Relaxed structures from a DFT study of the reaction SiH2Cl* → SiH2* + Cl* (decomposition of an adsorbed fragment; the group's Cl moves to a surface Si atom that is three or more bonds from its site, and its Si atom bonds to a surface Si atom that is two bonds from its site) at the two atoms of one dimer (Si-SiH2Cl and Si-Cl) on otherwise clean Si(001)-2×1, with one Ge atom just under the site

They can include metastable forms and reference structures, such as a clean host or a free molecule. Learned potentials proposed many of the starting structures, and made any amorphous part.

A slab (Cl2GeH34Si112), relaxed in r2SCAN+rVV10 with the first 64 atoms held:
149
Lattice="15.3748 0 0 0 15.3748 0 0 0 25" pbc="T T F"
H 1.922 0.789 6
H 5.766 0.789 6
H 9.609 0.789 6
H 13.453 0.789 6
H 1.922 3.055 6
H 5.766 3.055 6
H 9.609 3.055 6
H 13.453 3.055 6
H 1.922 4.633 6
H 5.766 4.633 6
H 9.609 4.633 6
H 13.453 4.633 6
H 1.922 6.899 6
H 5.766 6.899 6
H 9.609 6.899 6
H 13.453 6.899 6
H 1.922 8.476 6
H 5.766 8.476 6
H 9.609 8.476 6
H 13.453 8.476 6
H 1.922 10.742 6
H 5.766 10.742 6
H 9.609 10.742 6
H 13.453 10.742 6
H 1.922 12.32 6
H 5.766 12.32 6
H 9.609 12.32 6
H 13.453 12.32 6
H 1.922 14.586 6
H 5.766 14.586 6
H 9.609 14.586 6
H 13.453 14.586 6
Si 1.922 1.922 6.968
Si 5.766 1.922 6.968
Si 9.609 1.922 6.968
Si 13.453 1.922 6.968
Si 1.922 5.766 6.968
Si 5.766 5.766 6.968
Si 9.609 5.766 6.968
Si 13.453 5.766 6.968
Si 1.922 9.609 6.968
Si 5.766 9.609 6.968
Si 9.609 9.609 6.968
Si 13.453 9.609 6.968
Si 1.922 13.453 6.968
Si 5.766 13.453 6.968
Si 9.609 13.453 6.968
Si 13.453 13.453 6.968
Si 0 1.922 8.327
Si 3.844 1.922 8.327
Si 7.687 1.922 8.327
Si 11.531 1.922 8.327
Si 0 5.766 8.327
Si 3.844 5.766 8.327
Si 7.687 5.766 8.327
Si 11.531 5.766 8.327
Si 0 9.609 8.327
Si 3.844 9.609 8.327
Si 7.687 9.609 8.327
Si 11.531 9.609 8.327
Si 0 13.453 8.327
Si 3.844 13.453 8.327
Si 7.687 13.453 8.327
Si 11.531 13.453 8.327
Si 3.875 -0.001 9.694
Si 15.317 0.003 9.68
Si 3.905 3.845 9.687
Si 7.672 3.845 9.7
Si 15.345 3.844 9.694
Si 11.564 3.85 9.708
Si 3.856 7.681 9.673
Si 7.635 7.685 9.678
Si 11.573 7.676 9.666
Si 15.327 7.683 9.672
Si 3.895 11.539 9.666
Si 7.658 11.536 9.669
Si 11.603 11.543 9.665
Si 15.367 11.535 9.677
Si 7.645 15.366 9.707
Si 11.53 15.366 9.708
Si 1.897 0.008 10.939
Si 1.946 3.845 10.942
Si 9.615 7.619 10.909
Si 1.897 7.684 10.94
Si 1.953 11.535 10.941
Si 9.639 11.556 10.895
Si 9.614 3.85 11.006
Si 9.583 15.355 11.03
Si 13.428 0.025 11.134
Si 5.73 7.664 11.114
Si 13.449 7.665 11.119
Si 13.487 11.545 11.118
Si 5.77 11.555 11.112
Si 5.753 0.006 11.167
Si 5.789 3.844 11.154
Si 13.462 3.853 11.157
Si 9.671 9.595 12.096
Si 1.92 1.925 12.274
Si 9.586 1.922 12.345
Si 1.903 5.766 12.272
Si 9.594 5.784 12.341
Si 1.939 9.61 12.262
Si 1.923 13.46 12.262
Si 9.535 13.375 12.36
Si 5.723 9.611 12.453
Si 13.525 9.608 12.481
Si 13.493 13.468 12.521
Si 5.777 1.931 12.581
Si 13.434 1.929 12.57
Si 5.739 5.771 12.56
Si 13.424 5.776 12.573
Si 5.76 13.446 12.572
Si 7.832 9.606 13.476
Si 11.48 9.569 13.642
Si 0.1 1.824 13.802
Si 3.736 2.038 13.812
Si 3.718 5.653 13.802
Si 11.392 5.711 13.833
Si 0.088 5.881 13.806
Si 0.129 9.5 13.797
Si 3.753 9.714 13.797
Si 3.727 13.353 13.803
Si 11.491 13.513 13.812
Si 0.12 13.575 13.809
Si 7.796 1.895 13.853
Si 11.424 2.094 13.86
Ge 7.751 5.803 13.919
Si 7.741 13.465 13.919
Si 2.852 0.011 14.545
Si 0.98 3.854 14.541
Si 2.853 7.687 14.53
Si 0.994 11.536 14.53
Si 10.6 11.517 14.515
Si 10.461 0.092 14.57
Si 10.796 7.728 14.932
Si 8.404 7.914 14.993
Si 8.287 11.366 14.977
Si 8.49 3.817 15.071
Si 8.251 0.002 15.224
Si 0.625 0.015 15.269
Si 3.202 3.848 15.271
Si 10.905 3.896 15.298
Si 0.631 7.692 15.266
Si 3.217 11.531 15.253
Si 7.735 9.611 16.542
H 6.243 9.638 16.553
Cl 11.576 7.897 16.857
Cl 7.6 3.792 16.958
H 8.227 9.658 17.946

A slab (Cl2GeH34Si112), relaxed in r2SCAN+rVV10 with the first 64 atoms held:
149
Lattice="15.3748 0 0 0 15.3748 0 0 0 25" pbc="T T F"
H 1.922 0.789 6
H 5.766 0.789 6
H 9.609 0.789 6
H 13.453 0.789 6
H 1.922 3.055 6
H 5.766 3.055 6
H 9.609 3.055 6
H 13.453 3.055 6
H 1.922 4.633 6
H 5.766 4.633 6
H 9.609 4.633 6
H 13.453 4.633 6
H 1.922 6.899 6
H 5.766 6.899 6
H 9.609 6.899 6
H 13.453 6.899 6
H 1.922 8.476 6
H 5.766 8.476 6
H 9.609 8.476 6
H 13.453 8.476 6
H 1.922 10.742 6
H 5.766 10.742 6
H 9.609 10.742 6
H 13.453 10.742 6
H 1.922 12.32 6
H 5.766 12.32 6
H 9.609 12.32 6
H 13.453 12.32 6
H 1.922 14.586 6
H 5.766 14.586 6
H 9.609 14.586 6
H 13.453 14.586 6
Si 1.922 1.922 6.968
Si 5.766 1.922 6.968
Si 9.609 1.922 6.968
Si 13.453 1.922 6.968
Si 1.922 5.766 6.968
Si 5.766 5.766 6.968
Si 9.609 5.766 6.968
Si 13.453 5.766 6.968
Si 1.922 9.609 6.968
Si 5.766 9.609 6.968
Si 9.609 9.609 6.968
Si 13.453 9.609 6.968
Si 1.922 13.453 6.968
Si 5.766 13.453 6.968
Si 9.609 13.453 6.968
Si 13.453 13.453 6.968
Si 0 1.922 8.327
Si 3.844 1.922 8.327
Si 7.687 1.922 8.327
Si 11.531 1.922 8.327
Si 0 5.766 8.327
Si 3.844 5.766 8.327
Si 7.687 5.766 8.327
Si 11.531 5.766 8.327
Si 0 9.609 8.327
Si 3.844 9.609 8.327
Si 7.687 9.609 8.327
Si 11.531 9.609 8.327
Si 0 13.453 8.327
Si 3.844 13.453 8.327
Si 7.687 13.453 8.327
Si 11.531 13.453 8.327
Si 3.869 0.004 9.698
Si 7.629 0.005 9.697
Si 11.527 0.007 9.703
Si 15.311 -0.001 9.682
Si 3.895 3.834 9.668
Si 7.665 3.842 9.676
Si 11.609 3.831 9.665
Si 15.364 3.842 9.681
Si 3.855 7.696 9.676
Si 7.634 7.688 9.678
Si 11.576 7.703 9.665
Si 15.322 7.691 9.677
Si 3.907 11.528 9.69
Si 7.669 11.529 9.696
Si 11.566 11.522 9.706
Si 15.346 11.531 9.69
Si 1.89 0 10.942
Si 1.953 3.841 10.943
Si 9.651 3.814 10.899
Si 1.895 7.689 10.943
Si 9.614 7.722 10.901
Si 1.945 11.532 10.94
Si 9.564 0.028 10.998
Si 9.61 11.508 10.999
Si 5.771 3.816 11.112
Si 13.488 3.839 11.13
Si 5.731 7.705 11.116
Si 13.444 7.701 11.13
Si 13.422 15.368 11.139
Si 5.75 0.012 11.17
Si 5.796 11.527 11.158
Si 13.465 11.528 11.155
Si 9.738 5.768 12.109
Si 1.914 1.921 12.272
Si 9.538 1.972 12.33
Si 1.935 5.765 12.268
Si 1.911 9.612 12.269
Si 9.586 9.566 12.336
Si 1.917 13.453 12.269
Si 9.592 13.457 12.3
Si 5.706 5.758 12.447
Si 13.463 1.918 12.538
Si 13.502 5.77 12.514
Si 5.777 1.94 12.595
Si 5.76 9.596 12.574
Si 13.436 9.606 12.568
Si 5.763 13.452 12.567
Si 13.441 13.454 12.563
Ge 7.849 5.753 13.47
Si 11.465 5.773 13.704
Si 0.102 1.812 13.815
Si 3.727 2.033 13.806
Si 11.424 1.965 13.769
Si 3.749 5.656 13.803
Si 0.123 5.872 13.8
Si 0.098 9.497 13.809
Si 3.723 9.721 13.803
Si 11.396 9.652 13.822
Si 3.729 13.346 13.809
Si 11.412 13.35 13.83
Si 0.102 13.557 13.806
Si 7.783 13.553 13.837
Si 7.78 1.945 13.932
Si 7.753 9.485 13.906
Si 2.852 0.002 14.546
Si 0.993 3.841 14.541
Si 2.855 7.685 14.531
Si 0.985 11.526 14.542
Si 8.685 11.526 14.59
Si 10.488 15.361 14.568
Si 10.787 3.898 14.953
Si 8.392 4.015 15.026
Si 8.44 7.472 15.03
Si 10.832 7.661 14.951
Si 10.904 11.506 15.235
Si 8.282 0.022 15.26
Si 3.218 3.846 15.267
Si 0.635 7.682 15.264
Si 3.209 11.531 15.27
Si 0.626 15.369 15.266
H 6.219 5.77 16.498
Si 7.71 5.753 16.553
Cl 11.624 3.875 16.856
Cl 11.611 7.624 16.878
H 8.137 5.756 17.98

A slab (Cl2GeH34Si112), relaxed in r2SCAN+rVV10 with the first 64 atoms held:
149
Lattice="15.3748 0 0 0 15.3748 0 0 0 25" pbc="T T F"
H 1.922 0.789 6
H 5.766 0.789 6
H 9.609 0.789 6
H 13.453 0.789 6
H 1.922 3.055 6
H 5.766 3.055 6
H 9.609 3.055 6
H 13.453 3.055 6
H 1.922 4.633 6
H 5.766 4.633 6
H 9.609 4.633 6
H 13.453 4.633 6
H 1.922 6.899 6
H 5.766 6.899 6
H 9.609 6.899 6
H 13.453 6.899 6
H 1.922 8.476 6
H 5.766 8.476 6
H 9.609 8.476 6
H 13.453 8.476 6
H 1.922 10.742 6
H 5.766 10.742 6
H 9.609 10.742 6
H 13.453 10.742 6
H 1.922 12.32 6
H 5.766 12.32 6
H 9.609 12.32 6
H 13.453 12.32 6
H 1.922 14.586 6
H 5.766 14.586 6
H 9.609 14.586 6
H 13.453 14.586 6
Si 1.922 1.922 6.968
Si 5.766 1.922 6.968
Si 9.609 1.922 6.968
Si 13.453 1.922 6.968
Si 1.922 5.766 6.968
Si 5.766 5.766 6.968
Si 9.609 5.766 6.968
Si 13.453 5.766 6.968
Si 1.922 9.609 6.968
Si 5.766 9.609 6.968
Si 9.609 9.609 6.968
Si 13.453 9.609 6.968
Si 1.922 13.453 6.968
Si 5.766 13.453 6.968
Si 9.609 13.453 6.968
Si 13.453 13.453 6.968
Si 0 1.922 8.327
Si 3.844 1.922 8.327
Si 7.687 1.922 8.327
Si 11.531 1.922 8.327
Si 0 5.766 8.327
Si 3.844 5.766 8.327
Si 7.687 5.766 8.327
Si 11.531 5.766 8.327
Si 0 9.609 8.327
Si 3.844 9.609 8.327
Si 7.687 9.609 8.327
Si 11.531 9.609 8.327
Si 0 13.453 8.327
Si 3.844 13.453 8.327
Si 7.687 13.453 8.327
Si 11.531 13.453 8.327
Si 15.311 0.001 9.681
Si 3.902 3.845 9.687
Si 7.669 3.846 9.695
Si 15.343 3.844 9.69
Si 11.567 3.852 9.705
Si 3.856 7.682 9.677
Si 7.636 7.686 9.679
Si 11.574 7.675 9.667
Si 15.321 7.684 9.677
Si 3.9 11.539 9.671
Si 7.667 11.534 9.675
Si 11.608 11.542 9.666
Si 15.366 11.533 9.681
Si 3.869 15.372 9.696
Si 7.63 15.371 9.696
Si 11.53 15.368 9.702
Si 1.89 0.001 10.941
Si 1.942 3.843 10.94
Si 1.895 7.689 10.942
Si 9.613 7.655 10.908
Si 1.957 11.534 10.942
Si 9.65 11.556 10.901
Si 9.611 3.864 10.997
Si 9.567 15.348 10.995
Si 13.423 0.006 11.138
Si 5.733 7.677 11.118
Si 13.443 7.674 11.131
Si 13.489 11.537 11.128
Si 5.779 11.553 11.118
Si 5.791 3.843 11.152
Si 13.463 3.849 11.157
Si 5.749 15.365 11.168
Si 9.714 9.607 12.127
Si 1.918 1.922 12.269
Si 9.594 1.917 12.3
Si 1.901 5.765 12.266
Si 9.596 5.803 12.328
Si 1.944 9.611 12.27
Si 9.542 13.404 12.324
Si 1.918 13.456 12.27
Si 5.746 9.615 12.472
Si 13.504 9.607 12.512
Si 13.463 13.456 12.537
Si 5.763 1.923 12.569
Si 13.442 1.92 12.561
Si 5.723 5.774 12.552
Si 13.432 5.772 12.572
Si 5.776 13.439 12.589
Si 7.866 9.629 13.484
Si 11.467 9.606 13.703
Si 0.101 1.816 13.804
Si 7.786 1.812 13.838
Si 3.727 2.03 13.81
Si 11.417 2.027 13.829
Si 3.708 5.655 13.801
Si 11.391 5.722 13.826
Si 0.093 5.879 13.809
Si 0.128 9.503 13.798
Si 3.763 9.72 13.805
Si 3.73 13.345 13.806
Si 11.423 13.409 13.768
Si 0.105 13.564 13.809
Ge 7.722 5.884 13.937
Si 7.78 13.435 13.918
Si 2.849 -0.001 14.547
Si 0.982 3.848 14.537
Si 2.854 7.696 14.532
Si 0.994 11.534 14.54
Si 10.491 0.016 14.564
Si 8.706 3.819 14.619
Si 10.775 11.477 14.95
Si 10.833 7.723 14.954
Si 8.442 7.958 15.024
Si 8.378 11.356 14.988
Si 0.623 0.004 15.267
Si 3.204 3.845 15.27
Si 10.928 3.865 15.251
Si 0.634 7.694 15.265
Si 3.22 11.531 15.265
Si 8.287 15.345 15.259
H 6.205 9.628 16.501
Si 7.697 9.657 16.552
Cl 11.615 7.75 16.879
Cl 11.563 11.503 16.873
H 8.127 9.675 17.977
